Relaxed crystal structures

Bi3S5 (R-3m), relaxed in r2SCAN+rVV10:
{"group": "R-3m", "cell": {"a": 3.956, "c": 45.726}, "sites": [["Bi", "3a", 0, 0, 0], ["Bi", "6c", 0, 0, 0.1253], ["S", "3b", 0, 0, 0.5], ["S", "6c", 0, 0, 0.2401], ["S", "6c", 0, 0, 0.3675]]}

Bi3S5 (C2/m), relaxed in r2SCAN+rVV10:
{"group": "C2/m", "cell": {"a": 25.048, "b": 4.025, "c": 8.111, "beta": 98.72}, "sites": [["Bi", "4i", 0.028, 0, 0.3218], ["Bi", "4i", 0.1416, 0, 0.8324], ["Bi", "4i", 0.6704, 0, 0.3721], ["S", "4i", 0.4791, 0, 0.1], ["S", "4i", 0.581, 0, 0.5343], ["S", "4i", 0.6967, 0, 0.9782], ["S", "4i", 0.1094, 0, 0.1781], ["S", "4i", 0.2057, 0, 0.6]]}

Bi3S5 (P-1), relaxed in r2SCAN+rVV10:
{"group": "P-1", "cell": {"a": 22.835, "b": 4, "c": 22.044, "alpha": 90.1, "beta": 90.89, "gamma": 90.57}, "sites": [["Bi", "2i", 0.5067, 0.2503, 0.0881], ["Bi", "2i", 0.0143, 0.2498, 0.5887], ["Bi", "2i", 0.5065, 0.25, 0.5867], ["Bi", "2i", 0.067, 0.757, 0.2327], ["Bi", "2i", 0.5798, 0.7554, 0.2366], ["Bi", "2i", 0.0837, 0.7691, 0.7437], ["Bi", "2i", 0.5809, 0.7551, 0.7339], ["Bi", "2i", 0.258, 0.2391, 0.1593], ["Bi", "2i", 0.7497, 0.2593, 0.1663], ["Bi", "2i", 0.2555, 0.2389, 0.6582], ["Bi", "2i", 0.7633, 0.2624, 0.6692], ["Bi", "2i", 0.3347, 0.7439, 0.0168], ["Bi", "2i", 0.8227, 0.769, 0.0246], ["Bi", "2i", 0.3284, 0.7451, 0.5114], ["Bi", "2i", 0.832, 0.7721, 0.5225], ["S", "2i", 0.0427, 0.141, -0.0002], ["S", "2i", 0.0449, 0.401, 0.0775], ["S", "2i", 0.5602, 0.7529, 0.0295], ["S", "2i", 0.062, 0.756, 0.5272], ["S", "2i", 0.5608, 0.7527, 0.5298], ["S", "2i", 0.1036, 0.2234, 0.1431], ["S", "2i", 0.6065, 0.2558, 0.1562], ["S", "2i", 0.1089, 0.2622, 0.6576], ["S", "2i", 0.6067, 0.2556, 0.6543], ["S", "2i", 0.9664, 0.7454, 0.1828], ["S", "2i", 0.4759, 0.7486, 0.1856], ["S", "2i", 0.9782, 0.7622, 0.6903], ["S", "2i", 0.4757, 0.7484, 0.685], ["S", "2i", 0.3104, 0.7422, 0.2204], ["S", "2i", 0.8051, 0.7652, 0.2232], ["S", "2i", 0.3115, 0.7426, 0.7161], ["S", "2i", 0.8164, 0.7691, 0.7305], ["S", "2i", 0.36, 0.2445, 0.0979], ["S", "2i", 0.851, 0.269, 0.1014], ["S", "2i", 0.355, 0.2456, 0.5919], ["S", "2i", 0.8612, 0.2697, 0.6026], ["S", "2i", 0.2292, 0.737, 0.0617], ["S", "2i", 0.718, 0.7625, 0.0667], ["S", "2i", 0.2246, 0.7379, 0.5586], ["S", "2i", 0.7284, 0.763, 0.5711]]}

Bi3S5 (C2/m), relaxed in r2SCAN+rVV10:
{"group": "C2/m", "cell": {"a": 14.462, "b": 3.945, "c": 14.939, "beta": 104.27}, "sites": [["Bi", "4i", 0, 0, 0.1226], ["Bi", "4i", 0.2611, 0, 0.1301], ["Bi", "4i", 0.1453, 0, 0.4178], ["S", "4i", 0.5979, 0, 0.2198], ["S", "4i", 0.8772, 0, 0.2221], ["S", "4i", 0.3551, 0, 0.0029], ["S", "4i", 0.7843, 0, 0.4091], ["S", "4i", 0.5079, 0, 0.4334]]}

Bi3S5 (P-1), relaxed in r2SCAN+rVV10:
{"group": "P-1", "cell": {"a": 45.467, "b": 4, "c": 11.031, "alpha": 90.2, "beta": 91.13, "gamma": 90.26}, "sites": [["Bi", "2i", 0.0365, 0.754, 0.4805], ["Bi", "2i", 0.2534, 0.2371, 0.1544], ["Bi", "2i", 0.5032, 0.25, 0.1745], ["Bi", "2i", 0.7531, 0.2629, 0.1951], ["Bi", "2i", 0.2903, 0.7395, 0.4509], ["Bi", "2i", 0.5402, 0.7524, 0.4707], ["Bi", "2i", 0.7903, 0.7652, 0.492], ["Bi", "2i", 0.1275, 0.2333, 0.2955], ["Bi", "2i", 0.3782, 0.2438, 0.3159], ["Bi", "2i", 0.6281, 0.2568, 0.3361], ["Bi", "2i", 0.8774, 0.2672, 0.3576], ["Bi", "2i", 0.1661, 0.7345, 0.0094], ["Bi", "2i", 0.4153, 0.7453, 0.0258], ["Bi", "2i", 0.6652, 0.7583, 0.0461], ["Bi", "2i", 0.913, 0.7712, 0.073], ["S", "2i", 0.0221, 0.138, -0.0006], ["S", "2i", 0.0257, 0.4088, 0.1518], ["S", "2i", 0.0532, 0.2157, 0.2866], ["S", "2i", 0.9847, 0.7575, 0.3758], ["S", "2i", 0.2805, 0.737, 0.0398], ["S", "2i", 0.5303, 0.7499, 0.0601], ["S", "2i", 0.7802, 0.7629, 0.0799], ["S", "2i", 0.3037, 0.2388, 0.2912], ["S", "2i", 0.5535, 0.2518, 0.311], ["S", "2i", 0.8034, 0.2647, 0.3319], ["S", "2i", 0.2379, 0.7357, 0.35], ["S", "2i", 0.4877, 0.7486, 0.3703], ["S", "2i", 0.7378, 0.7616, 0.3906], ["S", "2i", 0.1552, 0.7349, 0.4146], ["S", "2i", 0.4054, 0.7467, 0.4347], ["S", "2i", 0.6553, 0.7597, 0.4549], ["S", "2i", 0.9053, 0.7735, 0.4739], ["S", "2i", 0.1788, 0.2352, 0.1707], ["S", "2i", 0.4286, 0.2473, 0.1876], ["S", "2i", 0.6784, 0.2603, 0.2079], ["S", "2i", 0.9278, 0.2717, 0.2263], ["S", "2i", 0.1133, 0.732, 0.0992], ["S", "2i", 0.3628, 0.7436, 0.1176], ["S", "2i", 0.6127, 0.7566, 0.1378], ["S", "2i", 0.8605, 0.7706, 0.1601]]}

Bi3S5 (P1), relaxed in r2SCAN+rVV10:
{"group": "P1", "cell": {"a": 45.408, "b": 4, "c": 11.044, "alpha": 90.16, "beta": 92.01, "gamma": 89.98}, "sites": [["Bi", "1a", 0.0365, 0.754, 0.4805], ["Bi", "1a", -0.038, -0.7147, -0.5122], ["Bi", "1a", 0.2526, 0.283, 0.1581], ["Bi", "1a", -0.2536, -0.2175, -0.1189], ["Bi", "1a", 0.5026, 0.2826, 0.1941], ["Bi", "1a", -0.5037, -0.2171, -0.1553], ["Bi", "1a", 0.7521, 0.2821, 0.2308], ["Bi", "1a", -0.7538, -0.2172, -0.1919], ["Bi", "1a", 0.2895, 0.7827, 0.4569], ["Bi", "1a", -0.2908, -0.7181, -0.4173], ["Bi", "1a", 0.5397, 0.7829, 0.4926], ["Bi", "1a", -0.5408, -0.7174, -0.4537], ["Bi", "1a", 0.7899, 0.7828, 0.5312], ["Bi", "1a", -0.7912, -0.7153, -0.4912], ["Bi", "1a", 0.126, 0.2865, 0.2933], ["Bi", "1a", -0.1236, -0.2211, -0.2671], ["Bi", "1a", 0.3775, 0.2832, 0.3278], ["Bi", "1a", -0.3786, -0.2176, -0.2887], ["Bi", "1a", 0.6276, 0.2826, 0.3638], ["Bi", "1a", -0.6287, -0.217, -0.3246], ["Bi", "1a", 0.8749, 0.2817, 0.3882], ["Bi", "1a", -0.8779, -0.2205, -0.3593], ["Bi", "1a", 0.1659, 0.7796, 0.0104], ["Bi", "1a", -0.1692, -0.7212, 0.0204], ["Bi", "1a", 0.4146, 0.7827, 0.0401], ["Bi", "1a", -0.4158, -0.7172, -0.0009], ["Bi", "1a", 0.6648, 0.7822, 0.0758], ["Bi", "1a", -0.6659, -0.7164, -0.0369], ["Bi", "1a", 0.9105, 0.7789, 0.1015], ["Bi", "1a", -0.9136, -0.7154, -0.0779], ["S", "1a", 0.0178, 0.272, -0.0049], ["S", "1a", -0.0284, 0.2695, 0.0091], ["S", "1a", 0.0356, 0.5799, 0.1275], ["S", "1a", -0.0453, 0.5496, -0.1354], ["S", "1a", 0.0532, 0.3249, 0.2772], ["S", "1a", -0.0638, 0.2495, -0.2689], ["S", "1a", 0.9856, 0.7862, 0.3585], ["S", "1a", -0.9868, -0.7111, -0.3856], ["S", "1a", 0.2798, 0.7816, 0.0453], ["S", "1a", -0.2809, -0.7162, -0.0065], ["S", "1a", 0.5298, 0.7814, 0.0815], ["S", "1a", -0.5309, -0.7158, -0.0426], ["S", "1a", 0.7792, 0.7812, 0.1181], ["S", "1a", -0.7808, -0.7157, -0.0784], ["S", "1a", 0.3029, 0.282, 0.2983], ["S", "1a", -0.3041, -0.2168, -0.2586], ["S", "1a", 0.553, 0.2818, 0.3339], ["S", "1a", -0.5541, -0.2163, -0.295], ["S", "1a", 0.8027, 0.2812, 0.3715], ["S", "1a", -0.8042, -0.2154, -0.3318], ["S", "1a", 0.237, 0.7824, 0.3529], ["S", "1a", -0.2382, -0.7172, -0.3135], ["S", "1a", 0.4871, 0.7822, 0.389], ["S", "1a", -0.4882, -0.7166, -0.3502], ["S", "1a", 0.7374, 0.7818, 0.4268], ["S", "1a", -0.7386, -0.716, -0.3866], ["S", "1a", 0.154, 0.7831, 0.4133], ["S", "1a", -0.1535, -0.7213, -0.3761], ["S", "1a", 0.4047, 0.7844, 0.4483], ["S", "1a", -0.4058, -0.7188, -0.4092], ["S", "1a", 0.6548, 0.7838, 0.4841], ["S", "1a", -0.6559, -0.7181, -0.4451], ["S", "1a", 0.9053, 0.791, 0.5064], ["S", "1a", -0.9061, -0.7221, -0.4784], ["S", "1a", 0.1782, 0.2815, 0.1719], ["S", "1a", -0.1789, -0.2194, -0.1409], ["S", "1a", 0.4279, 0.2838, 0.2026], ["S", "1a", -0.429, -0.2182, -0.1635], ["S", "1a", 0.678, 0.2833, 0.2386], ["S", "1a", -0.6791, -0.2176, -0.1996], ["S", "1a", 0.9247, 0.2834, 0.2605], ["S", "1a", -0.9287, -0.2198, -0.2324], ["S", "1a", 0.1129, 0.7808, 0.0941], ["S", "1a", -0.1159, -0.7182, -0.0547], ["S", "1a", 0.3621, 0.7838, 0.1284], ["S", "1a", -0.3632, -0.7181, -0.0892], ["S", "1a", 0.6122, 0.7832, 0.1644], ["S", "1a", -0.6133, -0.7175, -0.1252], ["S", "1a", 0.8591, 0.7872, 0.1962], ["S", "1a", -0.8613, -0.7192, -0.1623]]}

Bi3S5 (C2/m), relaxed in r2SCAN+rVV10:
{"group": "C2/m", "cell": {"a": 35.979, "b": 4.02, "c": 11.153, "beta": 104.57}, "sites": [["Bi", "4i", 0.7485, 0, 0.8286], ["Bi", "4i", 0.3024, 0, 0.5723], ["Bi", "4i", 0.458, 0, 0.1805], ["Bi", "4i", 0.8522, 0, 0.1328], ["Bi", "4i", 0.9033, 0, 0.8091], ["Bi", "4i", 0.4247, 0, 0.5131], ["S", "4i", 0.287, 0, 0.9687], ["S", "4i", 0.818, 0, 0.7468], ["S", "4i", 0.234, 0, 0.6136], ["S", "4i", 0.3934, 0, 1.0058], ["S", "4i", 0.9212, 0, 0.28], ["S", "4i", 0.338, 0, 0.2773], ["S", "4i", 0.4486, 0, 0.7584], ["S", "4i", 0.8773, 0, 0.5541], ["S", "4i", 0.9735, 0, 0.0175], ["S", "4i", 0.9871, 0, 0.5735]]}

Bi3S5 (P21/m), relaxed in r2SCAN+rVV10:
{"group": "P2_1/m", "cell": {"a": 36.223, "b": 4.008, "c": 11.167, "beta": 104.99}, "sites": [["Bi", "2e", 0.9474, 0.75, 0.9548], ["Bi", "2e", 0.9832, 0.75, 0.6318], ["Bi", "2e", 0.8694, 0.75, 0.3185], ["Bi", "2e", 0.7634, 0.25, 0.2743], ["Bi", "2e", 0.8142, 0.25, 0.9512], ["Bi", "2e", 0.8325, 0.75, 0.6471], ["Bi", "2e", 0.6622, 0.25, 0.9609], ["Bi", "2e", 0.7122, 0.75, 0.7038], ["Bi", "2e", 0.6586, 0.75, 0.3035], ["Bi", "2e", 0.6085, 0.25, 0.5546], ["Bi", "2e", 0.5517, 0.75, 0.0112], ["Bi", "2e", 0.5034, 0.25, 0.6768], ["S", "2e", 0.9879, 0.25, 0.868], ["S", "2e", 0.966, 0.75, 0.3894], ["S", "2e", 0.9373, 0.25, 0.1259], ["S", "2e", 0.9222, 0.25, 0.5668], ["S", "2e", 0.8839, 0.25, 0.1552], ["S", "2e", 0.8959, 0.25, 0.7117], ["S", "2e", 0.8046, 0.75, 0.1449], ["S", "2e", 0.8324, 0.25, 0.4181], ["S", "2e", 0.7496, 0.75, 0.4172], ["S", "2e", 0.8577, 0.75, 0.8949], ["S", "2e", 0.7866, 0.25, 0.6927], ["S", "2e", 0.6982, 0.75, 0.1032], ["S", "2e", 0.728, 0.25, 0.8806], ["S", "2e", 0.6446, 0.75, 0.7452], ["S", "2e", 0.6224, 0.25, 0.1594], ["S", "2e", 0.592, 0.75, 0.3821], ["S", "2e", 0.6769, 0.25, 0.5183], ["S", "2e", 0.5386, 0.75, 0.5913], ["S", "2e", 0.5686, 0.25, 0.8653], ["S", "2e", 0.4837, 0.75, 0.8586]]}

Bi3S5 (C2/m), relaxed in r2SCAN+rVV10:
{"group": "C2/m", "cell": {"a": 35.126, "b": 4.005, "c": 11.408, "beta": 97.86}, "sites": [["Bi", "4i", 0.5711, 0, 0.9671], ["Bi", "4i", 0.1087, 0, 0.6897], ["Bi", "4i", 0.542, 0, 0.3222], ["Bi", "4i", 0.144, 0, 0.3315], ["Bi", "4i", 0.693, 0, 0.9583], ["Bi", "4i", 0.2606, 0, 0.3395], ["S", "4i", 0.5571, 0, 0.738], ["S", "4i", 0.1254, 0, 0.931], ["S", "4i", 0.0771, 0, 0.1951], ["S", "4i", 0.6061, 0, 0.4639], ["S", "4i", 0.0129, 0, 0.9232], ["S", "4i", 0.0286, 0, 0.4879], ["S", "4i", 0.6658, 0, 0.724], ["S", "4i", 0.2348, 0, 0.8784], ["S", "4i", 0.2108, 0, 0.5229], ["S", "4i", 0.6804, 0, 0.2285]]}
